Relaxed point defects in TaSeCu3S3 (R3m)

Each is one defect in a periodic cell, named by the atoms that it adds and removes. Nearby atoms may have rearranged, and its site needn't be the most stable one. Unless it was free, the lattice is the bulk crystal's, which may come from another functional.

Ni in place of one Cu atom (Cu17NiS18Se6Ta6, charge +1, atomic moments summing to 1.8 μB), loosely relaxed in r2SCAN:
48
Lattice="0 -9.1172 -3.1403 7.8957 4.5586 -3.1403 3.9479 -6.8379 9.4208" pbc="T T T"
Ta 7.891 -4.562 -6.264
Se 7.935 -4.553 -3.821
Ta 3.946 -2.281 -3.122
Ni 5.84 -7.93 -1.662
Cu 2.035 -7.961 -1.614
Cu 3.958 -4.627 -1.612
Cu 5.953 -1.164 -1.576
Cu 7.927 2.249 -1.589
S 3.997 -8.993 -0.764
S 2.074 -5.765 -0.777
S 5.829 -5.803 -0.765
S 7.902 -2.191 -0.773
S 6.046 1.065 -0.796
Se 7.806 -9.076 -0.697
Se 3.949 -2.318 -0.677
Ta 7.926 -0.027 -0.008
Ta 3.927 -6.83 0.069
Cu 1.977 -12.499 1.559
Cu 3.972 -9.156 1.568
Cu 1.946 -5.685 1.554
Cu 5.965 -5.711 1.572
Cu 9.85 -5.655 1.554
Cu 7.876 -2.313 1.558
S 6.008 -3.495 2.349
S 2.075 -10.299 2.357
S 5.833 -10.326 2.366
S 9.962 -10.309 2.38
S 7.913 -6.731 2.373
S 1.895 -3.478 2.369
S 9.762 -3.446 2.381
Se 3.949 -6.841 2.499
Ta 3.945 -11.4 3.162
Ta 7.893 -4.56 3.166
Cu 3.936 -13.715 4.694
Cu 5.957 -10.238 4.694
Cu 9.859 -10.222 4.708
Cu 7.888 -6.872 4.703
Cu 5.857 -3.417 4.681
Cu 9.876 -3.392 4.711
S 7.906 -11.285 5.493
S 6.016 -8.04 5.511
S 9.771 -8.014 5.522
S 3.903 -4.454 5.506
S 11.812 -4.457 5.512
Se 3.954 -11.393 5.599
Se 7.87 -4.558 5.601
Cu 5.877 -7.986 7.84
S 5.821 -5.765 8.629

Ni in place of one Cu atom (Cu17NiS18Se6Ta6, charge +3, atomic moments summing to 1.8 μB), loosely relaxed in r2SCAN:
48
Lattice="0 -9.1172 -3.1403 7.8957 4.5586 -3.1403 3.9479 -6.8379 9.4208" pbc="T T T"
Ta 7.898 -4.566 -6.265
S 5.821 -1.179 -3.87
Se 7.935 -4.564 -3.833
Ta 3.945 -2.288 -3.114
Ni 5.785 -7.962 -1.711
Cu 2.03 -7.966 -1.606
Cu 9.852 -7.931 -1.562
Cu 3.976 -4.64 -1.622
Cu 5.942 -1.158 -1.553
Cu 7.972 2.234 -1.606
S 2.093 -5.778 -0.777
S 5.843 -5.824 -0.774
S 7.893 -2.166 -0.767
S 6.064 1.084 -0.844
Se 7.793 -9.063 -0.709
S 3.959 -9.012 -0.737
Se 3.947 -2.31 -0.678
Ta 7.917 -0.001 0.008
Ta 3.95 -6.845 0.057
Cu 3.964 -9.145 1.59
Cu 1.945 -5.676 1.551
Cu 5.965 -5.708 1.558
Cu 9.848 -5.651 1.569
Cu 7.864 -2.307 1.559
S 2.062 -10.302 2.381
S 5.818 -10.338 2.376
S 9.966 -10.326 2.367
S 7.891 -6.715 2.37
S 1.91 -3.48 2.398
S 5.998 -3.502 2.357
S 9.76 -3.444 2.387
Se 3.964 -6.83 2.482
Ta 3.933 -11.399 3.174
Ta 7.893 -4.549 3.163
Cu 3.939 -13.717 4.696
Cu 5.966 -10.256 4.69
Cu 9.863 -10.203 4.692
Cu 7.896 -6.883 4.7
Cu 5.858 -3.431 4.697
Cu 9.889 -3.398 4.706
S 7.914 -11.277 5.481
S 6.017 -8.06 5.496
S 3.878 -4.445 5.514
Se 3.968 -11.389 5.61
Se 7.895 -4.552 5.599
Cu 5.883 -7.966 7.827
S 3.935 -9.003 8.632
S 5.823 -5.755 8.649

Ni in place of one Cu atom (Cu17NiS18Se6Ta6, charge -1), loosely relaxed in r2SCAN:
48
Lattice="0 -9.1172 -3.1403 7.8957 4.5586 -3.1403 3.9479 -6.8379 9.4208" pbc="T T T"
Ta 7.901 -4.566 -6.257
Se 7.902 -4.559 -3.811
Ta 3.953 -2.286 -3.119
Cu 2.035 -8 -1.583
Ni 5.876 -7.956 -1.58
Cu 4.003 -4.608 -1.585
Cu 5.92 -1.066 -1.576
Cu 7.832 2.233 -1.579
Cu 9.866 -7.979 -1.549
S 4.018 -9.031 -0.826
S 2.092 -5.769 -0.794
S 5.884 -5.808 -0.829
S 7.863 -2.153 -0.759
Se 3.944 -2.291 -0.669
S 5.954 1.117 -0.697
Se 7.822 -9.083 -0.64
Ta 3.991 -6.869 -0.017
Ta 7.844 0.025 0.054
Cu 3.941 -9.183 1.509
Cu 5.968 -5.673 1.509
Cu 1.937 -5.681 1.554
Cu 9.845 -5.671 1.553
Cu 7.889 -2.286 1.587
S 2.072 -10.318 2.364
S 5.823 -10.323 2.359
S 9.969 -10.313 2.367
S 7.899 -6.724 2.359
S 1.85 -3.461 2.383
S 6.017 -3.483 2.361
S 9.77 -3.462 2.372
Se 3.967 -6.857 2.461
Ta 3.944 -11.401 3.154
Ta 7.892 -4.558 3.152
Cu 3.956 -13.724 4.693
Cu 5.967 -10.248 4.685
Cu 9.85 -10.232 4.697
Cu 7.895 -6.884 4.684
Cu 5.88 -3.413 4.691
Cu 9.902 -3.4 4.696
S 7.909 -11.291 5.503
S 6.017 -8.043 5.501
S 9.773 -8.019 5.514
S 3.933 -4.458 5.511
S 11.83 -4.459 5.515
Se 3.957 -11.4 5.598
Se 7.893 -4.567 5.598
Cu 5.887 -7.976 7.836
S 5.831 -5.766 8.642

Ni in place of one Cu atom (Cu17NiS18Se6Ta6, atomic moments summing to 0.9 μB), loosely relaxed in r2SCAN:
48
Lattice="0 -9.1172 -3.1403 7.8957 4.5586 -3.1403 3.9479 -6.8379 9.4208" pbc="T T T"
Ta 7.89 -4.56 -6.262
Se 7.9 -4.548 -3.816
Ta 3.95 -2.285 -3.119
Cu 2.008 -7.947 -1.6
Ni 5.88 -7.95 -1.592
Cu 3.979 -4.611 -1.601
Cu 5.954 -1.132 -1.577
Cu 7.864 2.249 -1.575
S 3.966 -8.983 -0.812
S 5.843 -5.803 -0.77
S 2.078 -5.743 -0.777
S 7.893 -2.177 -0.755
Se 7.869 -9.077 -0.677
Se 3.953 -2.304 -0.675
S 5.982 1.065 -0.74
Ta 3.939 -6.83 0.032
Ta 7.893 0 0.023
Cu 1.992 -12.504 1.549
Cu 3.963 -9.166 1.533
Cu 9.846 -5.657 1.55
Cu 1.936 -5.677 1.557
Cu 5.963 -5.692 1.558
Cu 7.881 -2.306 1.574
S 2.076 -10.3 2.353
S 5.829 -10.318 2.363
S 9.961 -10.309 2.366
S 7.907 -6.725 2.37
S 1.862 -3.459 2.357
S 6.009 -3.482 2.366
S 9.765 -3.451 2.378
Se 3.945 -6.848 2.457
Ta 3.944 -11.396 3.156
Ta 7.893 -4.556 3.164
Cu 3.94 -13.716 4.689
Cu 5.958 -10.241 4.693
Cu 9.844 -10.229 4.694
Cu 7.893 -6.88 4.697
Cu 5.876 -3.413 4.695
Cu 9.887 -3.397 4.705
S 7.903 -11.29 5.497
S 6.016 -8.042 5.512
S 9.773 -8.024 5.515
S 3.925 -4.452 5.506
S 11.818 -4.457 5.52
Se 3.949 -11.394 5.596
Se 7.885 -4.565 5.605
Cu 5.88 -7.981 7.844
S 5.82 -5.76 8.637
